Relaxed surfaces of Mn4B4Au (Immm)

Miller indices refer to the conventional cell with roughly a = 2.9 Å, b = 19.1 Å, c = 2.9 Å. A slab's termination, or an adsorbate's site, needn't be the most stable one. Unless it was free, the lattice is the bulk crystal's, which may come from another functional.

A (010) slab (4 Au, 16 B and 16 Mn atoms), relaxed in PBEsol with the first 14 atoms held:
36
Lattice="2.9738 0 0 0 5.7494 0 0 0 31.5276" pbc="T T F"
B 0 0.019 12.452
B 0 2.894 12.452
Mn 1.487 1.466 12.974
Mn 1.487 4.341 12.974
Au 0 0.03 14.834
Au 0 2.904 14.834
Mn 1.487 1.468 16.694
Mn 1.487 4.342 16.694
B 0 0.04 17.216
B 0 2.915 17.216
B 0 1.483 18.242
B 0 4.357 18.242
Mn 1.487 0.062 18.798
Mn 1.487 2.937 18.798
Mn 0 0.031 7.171
Mn 0 2.906 7.171
B 1.487 1.476 7.612
B 1.487 4.35 7.612
B 1.487 0.04 8.679
B 1.487 2.914 8.679
Mn 0 1.496 9.251
Mn 0 4.371 9.251
Mn 1.487 2.874 10.868
Mn 1.487 5.749 10.868
B 0 1.454 11.425
B 0 4.328 11.425
Mn 0 1.455 20.422
Mn 0 4.33 20.422
B 1.487 0.035 20.988
B 1.487 2.91 20.988
B 1.487 1.48 22.002
B 1.487 4.355 22.002
Mn 0 0.057 22.523
Mn 0 2.932 22.523
Au 1.487 1.503 24.361
Au 1.487 4.377 24.361
